Relaxed crystal structures

LiNbWO6 (P3), relaxed in r2SCAN:
{"group": "P3", "cell": {"a": 4.985, "c": 4.552}, "sites": [["Nb", "1a", 0, 0, 0], ["W", "1b", "1/3", "2/3", 0.4957], ["Li", "1c", "2/3", "1/3", 0.428], ["O", "3d", 0.3088, 0.9697, 0.2083], ["O", "3d", 0.3153, 0.3408, 0.6913]]}

LiNbWO6 (P3), relaxed in PBEsol:
{"group": "P3", "cell": {"a": 4.992, "c": 4.487}, "sites": [["W", "1a", 0, 0, 0], ["Nb", "1b", "1/3", "2/3", 0.5085], ["Li", "1c", "2/3", "1/3", 0.4666], ["O", "3d", 0.3023, 0.9778, 0.2121], ["O", "3d", 0.3048, 0.3248, 0.7138]]}
